Relaxed surfaces of Ba2S13Al8 (Pm)

Miller indices refer to the conventional cell with roughly a = 5.9 Å, b = 14.6 Å, c = 6.2 Å, beta = 90.3°. A slab's termination, or an adsorbate's site, needn't be the most stable one. Unless it was free, the lattice is the bulk crystal's, which may come from another functional.

A (101) slab (24 Al, 6 Ba and 39 S atoms), relaxed in r2SCAN with the first 26 atoms held:
69
Lattice="8.5326 0 0 0 14.7482 0 0 0 28.2711" pbc="T T F"
Al 3.18 1.337 11.841
Al 3.18 13.411 11.841
S 6.879 7.374 12.165
Ba 7.322 0 12.291
S 6.957 3.631 12.307
S 6.957 11.117 12.307
Al 8.168 5.581 12.43
Al 8.168 9.168 12.43
Ba 3.542 7.374 12.885
S 3.353 3.397 12.952
S 3.353 11.352 12.952
Al 5.386 3.577 13.993
Al 5.386 11.171 13.993
S 0.795 5.602 14.333
S 0.795 9.147 14.333
S 0.811 1.604 14.602
Al 1.738 3.608 14.575
Al 1.738 11.14 14.575
S 0.811 13.144 14.602
S 5.667 1.611 14.947
S 5.467 5.577 14.932
S 5.467 9.171 14.932
S 5.667 13.138 14.947
Al 7.627 1.337 16.106
Al 7.627 13.411 16.106
S 2.794 7.374 16.43
S 2.305 7.374 7.773
S 2.358 3.648 7.943
S 2.358 11.1 7.943
Ba 2.831 0 8.575
S 7.28 3.805 8.598
S 7.28 10.943 8.598
Al 2.835 5.561 8.951
Ba 7.397 7.374 9.023
Al 2.835 9.187 8.951
Al 0.762 3.513 9.503
Al 0.762 11.236 9.503
S 4.708 5.659 10.148
S 4.708 9.089 10.148
S 4.906 1.636 10.347
Al 5.804 3.689 10.265
Al 5.804 11.06 10.265
S 4.906 13.112 10.347
S 1.095 5.511 10.647
S 1.095 9.238 10.647
S 1.149 1.646 10.69
S 1.149 13.103 10.69
Ba 3.002 0 16.41
S 2.829 3.75 16.601
S 2.829 10.998 16.601
Al 4.159 5.613 16.761
Al 4.159 9.135 16.761
S 7.893 3.226 17.238
S 7.893 11.522 17.238
Ba 7.961 7.374 17.358
Al 1.322 3.554 18.384
Al 1.322 11.194 18.384
S 5.384 5.68 18.602
S 5.384 9.068 18.602
Al 6.844 4.076 19.107
Al 6.844 10.673 19.107
S 2.299 1.732 19.243
S 2.299 13.016 19.243
S 0.316 5.112 19.613
S 0.316 9.636 19.613
Al 4.389 1.312 19.879
Al 4.389 13.437 19.879
S 6.131 2.464 20.459
S 6.131 12.285 20.459

A (010) slab (16 Al, 4 Ba and 26 S atoms), relaxed in r2SCAN:
46
Lattice="8.5326 0 0 -0.3617 8.5299 0 0 0 30.5482" pbc="T T F"
Ba 7.169 1.314 8.584
Al 3.306 1.697 8.91
S 1.199 2.843 9.431
S 5.007 3.379 9.523
S 0.374 7.458 9.494
S 5.292 7.136 9.579
Al 7.2 6.365 10.241
S 3.311 0.704 11.378
Al 1.077 3.753 11.422
S 2.554 5.514 11.511
Al 1.481 7.535 11.47
Al 5.736 3.281 11.572
Al 4.876 8.15 11.551
S 6.866 1.276 11.662
S 7.523 4.781 11.735
S 1.147 2.808 13.449
S 0.369 7.68 13.402
Al 8.23 1.115 13.509
Al 3.678 5.397 13.488
S 5.146 7.101 13.471
S 4.786 3.473 13.559
S 6.886 1.446 15.248
Ba 3.569 0.646 15.265
Ba 7.655 4.911 15.284
S 2.438 5.711 15.3
Al 3.783 5.38 17.039
S 0.339 7.738 16.989
Al 8.125 1.132 17.06
S 1.061 2.837 17.078
S 4.817 3.415 17.146
S 5.232 7.073 17.099
S 3.437 0.516 18.813
S 2.419 5.541 18.886
S 7.001 1.249 19.037
Al 0.79 3.885 18.997
Al 1.288 7.546 18.976
Al 5.928 3.27 19.078
Al 5.162 8.018 19.126
S 7.397 4.969 19.17
Al 3.115 2.1 20.307
S 1.207 2.871 20.969
S 0.56 7.644 21.026
S 4.821 3.194 21.054
S 5.285 7.108 21.117
Al 7.392 5.962 21.638
Ba 2.721 5.579 21.964

A (101) slab (24 Al, 6 Ba and 39 S atoms), relaxed in r2SCAN with the first 29 atoms held:
69
Lattice="8.5326 0 0 0 14.7482 0 0 0 28.721" pbc="T T F"
S 6.879 7.374 12.165
Ba 7.322 0 12.291
S 6.957 3.631 12.307
S 6.957 11.117 12.307
Al 8.168 5.581 12.43
Al 8.168 9.168 12.43
Ba 3.542 7.374 12.885
S 3.353 3.397 12.952
S 3.353 11.352 12.952
Al 5.386 3.577 13.993
Al 5.386 11.171 13.993
S 0.795 5.602 14.333
S 0.795 9.147 14.333
S 0.811 1.604 14.602
Al 1.738 3.608 14.575
Al 1.738 11.14 14.575
S 0.811 13.144 14.602
S 5.667 1.611 14.947
S 5.467 5.577 14.932
S 5.467 9.171 14.932
S 5.667 13.138 14.947
Al 7.627 1.337 16.106
Al 7.627 13.411 16.106
S 2.794 7.374 16.43
Ba 3.236 0 16.556
S 2.872 3.631 16.572
S 2.872 11.117 16.572
Al 4.082 5.581 16.695
Al 4.082 9.168 16.695
S 2.426 7.374 7.813
S 2.611 3.556 8.494
S 7.248 4.003 8.484
S 7.248 10.745 8.484
S 2.611 11.193 8.494
Ba 7.295 7.374 9.026
Al 2.875 5.659 9.145
Al 2.875 9.09 9.145
Al 0.603 3.567 9.512
Al 0.603 11.181 9.512
Al 5.892 3.707 10.246
Al 5.892 11.041 10.246
S 4.985 1.678 10.269
S 4.757 5.685 10.298
S 4.757 9.063 10.298
S 4.985 13.07 10.269
S 1.029 5.594 10.629
S 1.029 9.155 10.629
S 0.964 1.75 10.732
S 0.964 12.998 10.732
Al 3.032 2.51 10.792
Al 3.032 12.238 10.792
Ba 7.857 7.374 17.283
S 7.891 3.095 17.391
S 7.891 11.653 17.391
Al 1.354 3.555 18.397
Al 1.354 11.193 18.397
S 5.325 5.641 18.558
S 5.325 9.107 18.558
Al 6.827 4.111 19.151
Al 6.827 10.637 19.151
S 2.203 1.767 19.416
S 2.203 12.981 19.416
S 0.321 5.184 19.54
S 0.321 9.565 19.54
Ba 7.896 0 19.652
Al 4.414 1.22 19.886
Al 4.414 13.529 19.886
S 6.11 2.542 20.585
S 6.11 12.207 20.585

A (110) slab (16 Al, 4 Ba and 26 S atoms), relaxed in r2SCAN with the first 16 atoms held:
46
Lattice="6.1617 0 0 -0.0034 15.8868 0 0 0 26.0058" pbc="T T F"
S 1.981 6.38 11.311
S 4.136 14.648 11.433
S 4.877 8.417 12.089
S 1.288 0.641 12.19
Ba 4.391 2.23 12.538
Ba 2.071 10.139 12.623
S 1.288 3.62 13.383
S 4.877 11.754 13.425
Al 1.939 5.725 13.515
Al 4.169 13.842 13.592
S 4.139 5.503 14.132
Al 5.098 7.591 14.162
S 1.981 13.765 14.268
Al 1.09 0.044 14.401
S 1.091 7.399 14.699
S 5.032 15.483 14.782
S 1.217 5.695 8.009
S 5.074 14.068 8.034
S 4.131 7.641 8.799
S 2.018 0.068 8.912
Al 1.858 7.469 9.061
Al 4.268 15.748 9.091
S 5.11 1.825 9.445
S 1.082 9.492 9.396
Al 1.063 4.55 9.914
Al 5.109 9.395 9.866
S 3.899 11.183 9.934
Al 1.138 1.901 10.035
Al 5.18 12.989 9.953
S 5.141 4.687 10.801
Al 4.229 6.623 10.833
S 1.033 12.778 10.832
Al 1.886 14.775 10.88
Al 1.186 2.559 15.437
S 3.991 9.016 15.44
Al 5.024 11.042 15.587
S 5.153 2.544 16.036
S 1.014 10.817 16.114
Al 4.257 4.539 16.44
Al 1.92 12.851 16.479
S 2.132 3.983 16.937
S 4.041 12.389 17.078
Ba 1.846 7.039 17.599
S 1.324 14.581 17.715
Ba 4.458 15.401 17.711
S 4.908 6.13 17.777

A (111) slab (24 Al, 6 Ba and 39 S atoms), relaxed in r2SCAN with the first 26 atoms held:
69
Lattice="8.5326 0 0 4.0855 15.3525 0 0 0 27.6855" pbc="T T F"
Ba 2.874 1.543 11.591
S 5.106 7.352 11.58
S 8.966 10.947 11.997
Al 5.025 12.987 12.232
S 2.51 5.027 12.615
S 5.106 10.805 12.579
Al 9.908 12.795 12.783
S 7.438 4.623 13.17
Al 3.721 6.866 13.275
S 8.982 14.713 13.365
S 2.432 8.662 13.519
S 5.305 14.611 13.696
Al 9.472 4.507 14.22
Ba 7.628 8.462 14.211
S 4.897 2.442 14.257
Al 3.721 10.311 14.272
S 1.22 2.352 14.59
S 11.043 12.218 14.695
Al 5.823 4.375 14.788
Al 7.265 14.552 14.885
S 4.881 6.357 15.109
S 7.438 12.264 15.38
Al 3.18 1.768 15.628
Ba 7.322 0.358 15.688
S 9.553 6.167 15.677
S 4.881 9.763 16.094
S 3.924 12.602 7.877
S 6.439 6.32 8.499
S 9.321 11.505 8.527
Al 10.566 13.275 8.888
S 2.79 6.384 9.128
Al 5.102 13.916 9.078
S 9.682 15.275 9.099
S 0.749 0.675 9.331
S 6.287 9.881 9.373
Al 4.806 5.73 9.846
Al 6.902 7.841 9.965
Al 7.78 11.327 10.113
S 9.013 3.755 10.18
Ba 2.985 9.488 10.209
Al 7.253 0.657 10.429
S 5.047 3.622 10.563
S 6.647 13.328 10.586
Al 9.848 5.731 10.654
Al 7.141 3.159 11.24
S 8.746 7.636 11.212
S 11.53 13.564 11.294
Al 9.398 11.898 16.258
S 9.516 9.668 16.779
S 6.862 3.996 16.908
S 4.847 13.608 17.206
S 3.344 3.302 17.276
Al 8.222 5.763 17.464
S 9.85 13.627 17.637
Ba 3.414 7.248 17.702
Al 5.01 11.38 17.735
Al 7.69 9.467 17.948
S 6.815 7.463 18.017
Al 5.268 3.425 18.496
Al 11.78 13.412 18.829
Ba 7.269 14.557 18.779
S 6.892 11.16 19.011
S 5.956 1.373 19.094
Al 2.28 3.736 19.26
S 9.469 5.504 19.282
S 3.428 11.273 19.329
Al 7.953 0.563 19.696
S 1.36 1.685 19.878
S 4.242 4.603 20.069
